Relaxed structures from a DFT study of Co(Me-amd) adsorbed on Al/Co-terminated CoAl(110)

They can include metastable forms and reference structures, such as a clean host or a free molecule. Learned potentials proposed many of the starting structures, and made any amorphous part.

A slab (Al32C4Co33H9N2, net moment 3.8 μB), relaxed in rev-vdW-DF2 with the first 32 atoms held:
80
Lattice="9.8332 0 0 -3.2777 9.2708 0 0 0 25" pbc="T T F"
Al 0 0 6
Co 2.458 0 6
Al 4.917 0 6
Co 7.375 0 6
Co -0.819 2.318 6
Al 1.639 2.318 6
Co 4.097 2.318 6
Al 6.555 2.318 6
Al -1.639 4.635 6
Co 0.819 4.635 6
Al 3.278 4.635 6
Co 5.736 4.635 6
Co -2.458 6.953 6
Al 0 6.953 6
Co 2.458 6.953 6
Al 4.917 6.953 6
Co 0.819 1.159 8.007
Al 3.278 1.159 8.007
Co 5.736 1.159 8.007
Al 8.194 1.159 8.007
Al 0 3.477 8.007
Co 2.458 3.477 8.007
Al 4.917 3.477 8.007
Co 7.375 3.477 8.007
Co -0.819 5.794 8.007
Al 1.639 5.794 8.007
Co 4.097 5.794 8.007
Al 6.555 5.794 8.007
Al -1.639 8.112 8.007
Co 0.819 8.112 8.007
Al 3.278 8.112 8.007
Co 5.736 8.112 8.007
Co 2.462 0.017 10.037
Co 7.38 0.002 10.01
Co -0.808 2.312 10.001
Al 1.654 2.345 9.986
Co 4.101 2.299 10.026
Al 6.566 2.326 10.018
Co 0.826 4.638 9.996
Al 3.281 4.632 10.014
Co 5.735 4.638 9.993
Al 8.197 4.625 9.995
Al 4.912 6.944 10.015
Co 7.363 6.943 9.984
Al 0.013 6.952 10.041
Co 2.442 6.959 10.012
Al 1.631 9.267 10.034
Al 6.55 9.265 9.994
Co 5.788 1.15 11.929
Co 0.835 1.182 11.919
Co 2.48 3.46 11.939
Co 7.41 3.498 11.939
Co -0.835 5.713 11.926
Co 4.099 5.773 11.943
Al -1.589 7.996 11.989
Co 5.771 8.13 11.998
Al 4.936 3.476 12.103
Al 1.632 5.777 12.133
Al 6.549 5.78 12.146
Co 0.909 8.141 12.069
Al 3.344 8.077 12.073
Al 8.22 1.184 12.177
Al 0.022 3.461 12.16
Al 3.216 1.145 12.29
Co -2.856 9.186 13.662
H 5.486 1.286 13.834
N 0.514 9.244 13.856
C 4.997 0.532 14.506
C -0.183 8.392 14.716
N -1.499 8.427 14.802
H 2.482 9.055 14.769
H 1.629 7.317 15.214
H -2.008 6.407 15.279
H 4.715 1.107 15.41
H 0.133 6.429 15.527
C 0.598 7.424 15.568
H 6.578 7.621 15.629
C -2.17 7.433 15.652
H 0.615 7.742 16.625
H -1.833 7.5 16.698

A slab (Al32C4Co33H9N2, net moment 2.9 μB), relaxed in rev-vdW-DF2 with the first 32 atoms held:
80
Lattice="9.8332 0 0 -3.2777 9.2708 0 0 0 25" pbc="T T F"
Al 0 0 6
Co 2.458 0 6
Al 4.917 0 6
Co 7.375 0 6
Co -0.819 2.318 6
Al 1.639 2.318 6
Co 4.097 2.318 6
Al 6.555 2.318 6
Al -1.639 4.635 6
Co 0.819 4.635 6
Al 3.278 4.635 6
Co 5.736 4.635 6
Co -2.458 6.953 6
Al 0 6.953 6
Co 2.458 6.953 6
Al 4.917 6.953 6
Co 0.819 1.159 8.007
Al 3.278 1.159 8.007
Co 5.736 1.159 8.007
Al 8.194 1.159 8.007
Al 0 3.477 8.007
Co 2.458 3.477 8.007
Al 4.917 3.477 8.007
Co 7.375 3.477 8.007
Co -0.819 5.794 8.007
Al 1.639 5.794 8.007
Co 4.097 5.794 8.007
Al 6.555 5.794 8.007
Al -1.639 8.112 8.007
Co 0.819 8.112 8.007
Al 3.278 8.112 8.007
Co 5.736 8.112 8.007
Al 0.005 0.002 10.02
Co 7.385 0.02 9.97
Al 1.641 2.306 10
Co 4.098 2.318 9.996
Al 6.553 2.33 9.989
Co 9.009 2.32 9.979
Co 0.793 4.63 9.978
Al 3.283 4.632 10.032
Co 5.724 4.645 9.998
Co -2.443 6.944 10.014
Co 2.443 6.96 9.995
Al 4.913 6.955 10.029
Co -0.797 9.25 10.013
Al 4.913 -0.001 10.059
Al 8.187 4.643 10.051
Al -0.003 6.952 10.076
Co 0.843 1.17 11.938
Co 5.765 1.261 11.931
Co 2.437 3.417 11.935
Co 7.323 3.45 11.929
Co 5.756 8.119 11.948
Al 1.597 5.659 11.981
Al 3.34 8.254 11.988
Al 3.298 1.146 12.096
Al 8.231 1.18 12.14
Al -0.028 3.442 12.064
Co -0.838 5.822 12.124
Co 4.038 5.844 12.052
Al 6.508 5.795 12.088
Al -1.664 8.148 12.105
Al 4.878 3.521 12.159
Co 0.83 8.041 12.166
Co 2.64 6.861 13.656
N -0.632 5.898 14.073
N 0.882 7.716 14.145
H 7.768 4.364 14.211
H 4.968 0.375 14.371
C 0.14 6.721 14.769
C -1.346 4.877 14.861
C 1.182 8.901 14.994
H -0.65 4.111 15.251
H 3.524 0.073 15.379
H 7.935 5.323 15.704
H 1.845 8.673 15.845
C 0.206 6.606 16.274
H 0.251 5.554 16.583
H -0.687 7.05 16.745
H 1.085 7.111 16.683

A slab (Al32C4Co33H9N2, net moment 3.7 μB), relaxed in rev-vdW-DF2 with the first 32 atoms held:
80
Lattice="9.8332 0 0 -3.2777 9.2708 0 0 0 25" pbc="T T F"
Al 0 0 6
Co 2.458 0 6
Al 4.917 0 6
Co 7.375 0 6
Co -0.819 2.318 6
Al 1.639 2.318 6
Co 4.097 2.318 6
Al 6.555 2.318 6
Al -1.639 4.635 6
Co 0.819 4.635 6
Al 3.278 4.635 6
Co 5.736 4.635 6
Co -2.458 6.953 6
Al 0 6.953 6
Co 2.458 6.953 6
Al 4.917 6.953 6
Co 0.819 1.159 8.007
Al 3.278 1.159 8.007
Co 5.736 1.159 8.007
Al 8.194 1.159 8.007
Al 0 3.477 8.007
Co 2.458 3.477 8.007
Al 4.917 3.477 8.007
Co 7.375 3.477 8.007
Co -0.819 5.794 8.007
Al 1.639 5.794 8.007
Co 4.097 5.794 8.007
Al 6.555 5.794 8.007
Al -1.639 8.112 8.007
Co 0.819 8.112 8.007
Al 3.278 8.112 8.007
Co 5.736 8.112 8.007
Al 0.016 0.025 9.97
Co 2.461 0.003 9.993
Al 4.917 0 10.013
Co 7.395 0.003 10.041
Al 1.635 2.321 10.021
Co 4.092 2.319 9.996
Al 6.556 2.312 10.015
Co 9.005 2.311 10.017
Al -1.639 4.633 10.018
Co 0.822 4.637 10
Al 3.272 4.627 10.009
Co 5.729 4.642 10.009
Co 2.463 6.943 10.012
Al 4.91 6.948 10.007
Al -0.004 6.95 10.009
Co 7.365 6.957 10.007
Co 0.772 1.147 11.928
Co 5.733 1.169 11.929
Co 7.388 3.438 11.934
Co 2.464 3.485 11.946
Co -0.814 5.795 11.937
Co 0.788 8.109 11.931
Co 5.774 8.168 11.916
Co 4.101 5.803 12.001
Al 3.258 1.159 12.132
Al 0.005 3.467 12.113
Al 4.922 3.473 12.124
Al -1.629 8.105 12.134
Al 3.197 8.14 12.119
Al 1.627 5.797 12.15
Al 6.582 5.771 12.162
Al 8.151 1.09 12.644
Co 4.891 7.223 13.645
H 7.702 3.19 14.221
N 8.019 1.153 14.632
C 7.845 2.532 15.1
N 4.819 8.165 15.264
C 8.025 0.196 15.57
H 8.731 2.909 15.64
H 6.95 2.653 15.733
H 4.69 6.154 15.831
C 4.727 7.148 16.313
H 3.81 7.242 16.918
C 7.921 0.602 17.023
H 5.607 7.146 16.979
H 8.56 1.468 17.234
H 6.886 0.895 17.264
H 4.931 9.064 17.699

A slab (Al32C4Co33H9N2, net moment 4.6 μB), relaxed in rev-vdW-DF2 with the first 32 atoms held:
80
Lattice="9.8332 0 0 -3.2777 9.2708 0 0 0 25" pbc="T T F"
Al 0 0 6
Co 2.458 0 6
Al 4.917 0 6
Co 7.375 0 6
Co -0.819 2.318 6
Al 1.639 2.318 6
Co 4.097 2.318 6
Al 6.555 2.318 6
Al -1.639 4.635 6
Co 0.819 4.635 6
Al 3.278 4.635 6
Co 5.736 4.635 6
Co -2.458 6.953 6
Al 0 6.953 6
Co 2.458 6.953 6
Al 4.917 6.953 6
Co 0.819 1.159 8.007
Al 3.278 1.159 8.007
Co 5.736 1.159 8.007
Al 8.194 1.159 8.007
Al 0 3.477 8.007
Co 2.458 3.477 8.007
Al 4.917 3.477 8.007
Co 7.375 3.477 8.007
Co -0.819 5.794 8.007
Al 1.639 5.794 8.007
Co 4.097 5.794 8.007
Al 6.555 5.794 8.007
Al -1.639 8.112 8.007
Co 0.819 8.112 8.007
Al 3.278 8.112 8.007
Co 5.736 8.112 8.007
Al 0 0.001 10.022
Co 2.457 0.002 9.998
Al 4.917 0 10.013
Co 7.377 0 9.996
Co -0.818 2.317 9.998
Al 1.633 2.31 10.006
Co 4.09 2.324 10.011
Al 6.555 2.318 10.016
Al -1.639 4.636 10.012
Co 0.827 4.631 10.01
Al 3.276 4.634 10.027
Co 5.726 4.639 10.011
Co 2.465 6.946 10.011
Co -2.459 6.956 9.995
Al 0 6.953 10.016
Al 4.923 6.963 10.005
Co 0.827 1.17 11.941
Co 5.738 1.154 11.935
Co 7.38 3.477 11.933
Co -0.826 5.795 11.934
Co 0.818 8.118 11.933
Co 5.729 8.103 11.942
Co 2.448 3.462 12.002
Co 4.106 5.808 11.997
Al 8.197 1.158 12.135
Al 6.569 5.79 12.136
Al -1.641 8.114 12.135
Al 3.268 8.124 12.137
Al 3.29 1.151 12.152
Al -0.012 3.486 12.152
Al 4.94 3.454 12.168
Al 1.608 5.809 12.165
Co 3.283 4.653 13.776
H 6.068 3.141 15.099
H 0.78 6.606 15.102
N 4.392 4.343 15.385
H 6.472 4.843 15.413
N 2.557 5.556 15.38
H 2.18 7.662 15.387
C 5.772 4.027 15.679
C 1.717 6.697 15.671
C 3.761 5.386 15.941
H 4.919 7.108 16.433
H 5.91 3.792 16.75
H 1.459 6.742 16.744
C 4.368 6.307 16.955
H 5.081 5.777 17.599
H 3.599 6.781 17.578

A slab (Al32C4Co33H9N2, net moment 3.7 μB), relaxed in rev-vdW-DF2 with the first 32 atoms held:
80
Lattice="9.8332 0 0 -3.2777 9.2708 0 0 0 25" pbc="T T F"
Al 0 0 6
Co 2.458 0 6
Al 4.917 0 6
Co 7.375 0 6
Co -0.819 2.318 6
Al 1.639 2.318 6
Co 4.097 2.318 6
Al 6.555 2.318 6
Al -1.639 4.635 6
Co 0.819 4.635 6
Al 3.278 4.635 6
Co 5.736 4.635 6
Co -2.458 6.953 6
Al 0 6.953 6
Co 2.458 6.953 6
Al 4.917 6.953 6
Co 0.819 1.159 8.007
Al 3.278 1.159 8.007
Co 5.736 1.159 8.007
Al 8.194 1.159 8.007
Al 0 3.477 8.007
Co 2.458 3.477 8.007
Al 4.917 3.477 8.007
Co 7.375 3.477 8.007
Co -0.819 5.794 8.007
Al 1.639 5.794 8.007
Co 4.097 5.794 8.007
Al 6.555 5.794 8.007
Al -1.639 8.112 8.007
Co 0.819 8.112 8.007
Al 3.278 8.112 8.007
Co 5.736 8.112 8.007
Co 2.467 0.007 10.017
Al 4.915 0.005 10.015
Co 7.38 -0.001 9.996
Al 1.622 2.293 9.97
Co 4.077 2.314 10.041
Al 6.554 2.318 10.013
Co 9.011 2.315 9.993
Al -1.635 4.638 10.009
Co 0.83 4.631 10.007
Al 3.284 4.64 10.007
Co 5.731 4.645 10.012
Co 2.465 6.947 10.009
Al 0 6.956 10.018
Al 4.922 6.962 10.009
Co 7.372 6.952 10
Al -3.274 9.268 10.021
Co 5.738 1.149 11.93
Co 0.866 1.171 11.928
Co 2.421 3.421 11.916
Co 7.406 3.48 11.931
Co -0.825 5.793 11.937
Co 5.73 8.104 11.946
Co 0.807 8.151 11.934
Co 4.093 5.785 12.001
Al 8.213 1.158 12.132
Al 4.997 3.449 12.12
Al -0.01 3.484 12.134
Al -1.644 8.122 12.113
Al 3.272 8.116 12.124
Al 1.612 5.817 12.161
Al 6.566 5.791 12.15
Al 3.32 1.228 12.643
Co 3.301 4.366 13.645
H 0.496 8.4 14.221
N 3.444 1.164 14.632
C 0.342 9.056 15.1
N 3.358 3.422 15.264
C 3.426 2.12 15.57
H -0.548 8.674 15.631
H 1.231 8.938 15.741
H 3.474 5.433 15.835
C 3.432 4.438 16.315
H 4.34 4.345 16.933
C 3.512 1.713 17.024
H 2.543 4.437 16.969
H 2.873 0.845 17.225
H 4.544 1.423 17.279
H 3.213 2.521 17.697
